Relaxed surfaces of La2AuZn3 (Fmmm)

Miller indices refer to the conventional cell with roughly a = 7.4 Å, b = 9.3 Å, c = 16.2 Å. A slab's termination, or an adsorbate's site, needn't be the most stable one. Unless it was free, the lattice is the bulk crystal's, which may come from another functional.

A (111) slab (4 Au, 8 La and 12 Zn atoms), relaxed in RPBE with the first 12 atoms held:
24
Lattice="6.025 0 0 -2.3677 8.6841 0 0 0 24.8504" pbc="T T F"
Zn 2.368 1.513 10.56
Zn 4.229 5.939 10.563
La -0.645 2.846 11.041
La 1.225 7.171 11.089
Au 2.368 4.102 11.493
Zn -1.796 8.456 11.47
Au 4.735 0.593 13.357
Zn 0.507 4.924 13.381
La 1.723 1.849 13.809
La 3.511 6.208 13.762
Zn 4.735 3.183 14.29
Zn 0.507 7.441 14.287
Au 0.034 2.579 8.086
Zn 1.993 6.855 8.092
La -1.176 8.243 8.321
La 2.99 3.823 8.385
Zn 0.016 5.211 8.698
Zn 4.255 0.696 8.788
Zn 2.848 4 16.062
Zn -1.306 8.169 16.152
La 4.113 0.873 16.465
La -0.113 5.137 16.529
Au 1.044 2.116 16.764
Zn 2.742 6.525 16.758

A (111) slab with N added as an adsorbate (4 Au, 8 La, 1 N and 12 Zn atoms), relaxed in RPBE with the first 14 atoms held:
25
Lattice="6.025 0 0 -2.3677 8.6841 0 0 0 24.8504" pbc="T T F"
Au 0.034 2.579 6.836
Zn 1.993 6.855 6.842
La 2.99 3.823 7.135
La -1.176 8.243 7.071
Zn 0.016 5.211 7.448
Zn 4.255 0.696 7.538
Zn 2.368 1.513 9.31
Zn 4.229 5.939 9.313
La -0.645 2.846 9.791
La 1.225 7.171 9.839
Au 2.368 4.102 10.243
Zn -1.796 8.456 10.22
Au 4.735 0.593 12.107
Zn 0.507 4.924 12.131
La 1.818 1.899 12.465
La 3.551 6.14 12.496
Zn 0.436 7.507 12.942
Zn 4.881 3.091 13.271
Zn -1.551 8.341 14.587
Zn 2.883 3.973 14.835
Au 0.864 2.247 15.357
La 3.844 0.592 15.571
La 0.002 5.508 15.562
Zn 2.965 6.483 15.613
N 1.245 7.2 16.237

A (111) slab with N added as an adsorbate (4 Au, 8 La, 1 N and 12 Zn atoms), relaxed in RPBE with the first 14 atoms held:
25
Lattice="6.025 0 0 -2.3677 8.6841 0 0 0 24.8504" pbc="T T F"
Au 0.034 2.579 6.836
Zn 1.993 6.855 6.842
La 2.99 3.823 7.135
La -1.176 8.243 7.071
Zn 0.016 5.211 7.448
Zn 4.255 0.696 7.538
Zn 2.368 1.513 9.31
Zn 4.229 5.939 9.313
La -0.645 2.846 9.791
La 1.225 7.171 9.839
Au 2.368 4.102 10.243
Zn -1.796 8.456 10.22
Au 4.735 0.593 12.107
Zn 0.507 4.924 12.131
La 1.818 1.857 12.595
La 3.471 6.22 12.761
Zn 0.515 7.418 13.02
Zn 4.925 3.134 13.169
N 2.055 6.851 14.77
Zn -0.939 8.069 15.103
Zn 3.488 3.732 15.211
La 4.488 0.385 15.281
La 0.612 5.176 15.388
Au 1.526 1.967 15.628
Zn 3.671 6.171 16.062

A (111) slab (4 Au, 8 La and 12 Zn atoms), relaxed in RPBE with the first 14 atoms held:
24
Lattice="6.025 0 0 -2.3677 8.6841 0 0 0 24.8504" pbc="T T F"
Au 0.034 2.579 6.836
Zn 1.993 6.855 6.842
La 2.99 3.823 7.135
La -1.176 8.243 7.071
Zn 0.016 5.211 7.448
Zn 4.255 0.696 7.538
Zn 2.368 1.513 9.31
Zn 4.229 5.939 9.313
La -0.645 2.846 9.791
La 1.225 7.171 9.839
Au 2.368 4.102 10.243
Zn -1.796 8.456 10.22
Au 4.735 0.593 12.107
Zn 0.507 4.924 12.131
La 3.553 6.192 12.438
La 1.759 1.832 12.485
Zn 4.821 3.14 13.148
Zn 0.653 7.374 13.247
Zn 2.811 4.011 14.773
Zn -1.355 8.184 14.858
La 4.071 0.892 15.276
La -0.161 5.141 15.324
Au 0.985 2.141 15.425
Zn 2.674 6.543 15.389

A (102) slab (6 Au, 12 La and 18 Zn atoms), relaxed in RPBE with the first 12 atoms held:
36
Lattice="9.3883 0 0 4.6941 11.1272 0 0 0 22.1475" pbc="T T F"
Zn 2.305 1.853 10.595
Zn 7.083 1.853 10.595
Au 4.694 7.415 10.593
Zn 9.388 7.476 10.65
La 9.388 10.761 11.026
La 2.347 5.153 11.074
La 7.041 5.153 11.074
La 4.694 10.672 11.121
Zn 9.388 2.83 11.498
Au 4.694 2.891 11.554
Zn 7.083 8.452 11.552
Zn 11.694 8.452 11.552
Zn 2.368 4.382 7.985
Zn 7.02 4.382 7.985
Zn 4.694 9.937 8.02
Au 9.388 10.026 8.089
La 9.388 2.242 8.317
La 4.694 2.204 8.399
La 7.087 7.772 8.393
La 11.689 7.772 8.393
Zn 4.694 5.471 8.63
Zn 6.967 11.026 8.742
Zn 11.809 11.026 8.742
Au 9.388 5.451 8.789
Au 9.388 4.855 13.359
Zn 7.115 10.406 13.406
Zn 11.661 10.406 13.406
Zn 4.694 4.835 13.517
La 4.694 8.101 13.749
La 2.301 2.533 13.755
La 7.087 2.533 13.755
La 9.388 8.064 13.83
Au 9.388 0.28 14.059
Zn 4.694 0.369 14.128
Zn 7.02 5.923 14.162
Zn 11.757 5.923 14.162

A (102) slab with N added as an adsorbate (6 Au, 12 La, 1 N and 18 Zn atoms), relaxed in RPBE with the first 20 atoms held:
37
Lattice="9.3883 0 0 4.6941 11.1272 0 0 0 22.1475" pbc="T T F"
Zn 2.368 4.382 6.735
Zn 7.02 4.382 6.735
Zn 4.694 9.937 6.77
Au 9.388 10.026 6.839
La 4.694 2.204 7.149
La 9.388 2.242 7.067
La 7.087 7.772 7.143
La 11.689 7.772 7.143
Zn 4.694 5.471 7.38
Au 9.388 5.451 7.539
Zn 6.967 11.026 7.492
Zn 11.809 11.026 7.492
Zn 2.305 1.853 9.345
Zn 7.083 1.853 9.345
Au 4.694 7.415 9.343
Zn 9.388 7.476 9.4
La 2.347 5.153 9.824
La 7.041 5.153 9.824
La 9.388 10.761 9.776
La 4.694 10.672 9.871
Zn 9.387 2.761 10.226
Zn 7.09 8.373 10.305
Au 4.694 2.752 10.376
Zn 11.68 8.301 10.406
Zn 7.122 10.401 12.041
Au 9.429 4.582 12.213
Zn 11.638 10.198 12.193
N 7.059 7.288 12.328
La 7.121 2.271 12.54
Zn 4.685 4.5 12.469
La 2.255 2.344 12.557
La 4.892 7.834 12.567
La 9.191 7.811 12.681
Au 9.378 0.002 12.885
Zn 4.682 0.179 12.947
Zn 7.024 5.363 13.048
Zn 11.762 5.636 12.967

A (102) slab (6 Au, 12 La and 18 Zn atoms), relaxed in RPBE with the first 20 atoms held:
36
Lattice="9.3883 0 0 4.6941 11.1272 0 0 0 22.1475" pbc="T T F"
Zn 2.368 4.382 6.735
Zn 7.02 4.382 6.735
Zn 4.694 9.937 6.77
Au 9.388 10.026 6.839
La 4.694 2.204 7.149
La 9.388 2.242 7.067
La 7.087 7.772 7.143
La 11.689 7.772 7.143
Zn 4.694 5.471 7.38
Au 9.388 5.451 7.539
Zn 6.967 11.026 7.492
Zn 11.809 11.026 7.492
Zn 2.305 1.853 9.345
Zn 7.083 1.853 9.345
Au 4.694 7.415 9.343
Zn 9.388 7.476 9.4
La 2.347 5.153 9.824
La 7.041 5.153 9.824
La 9.388 10.761 9.776
La 4.694 10.672 9.871
Zn 9.388 2.76 10.263
Au 4.694 2.771 10.379
Zn 7.094 8.327 10.417
Zn 11.683 8.324 10.419
Au 9.389 4.803 12.117
Zn 7.119 10.354 12.179
Zn 11.657 10.353 12.178
Zn 4.694 4.773 12.285
La 2.284 2.492 12.522
La 7.105 2.494 12.523
La 4.696 8.045 12.531
La 9.386 8.013 12.627
Au 9.388 0.209 12.818
Zn 4.694 0.32 12.875
Zn 7.023 5.867 12.904
Zn 11.753 5.87 12.9
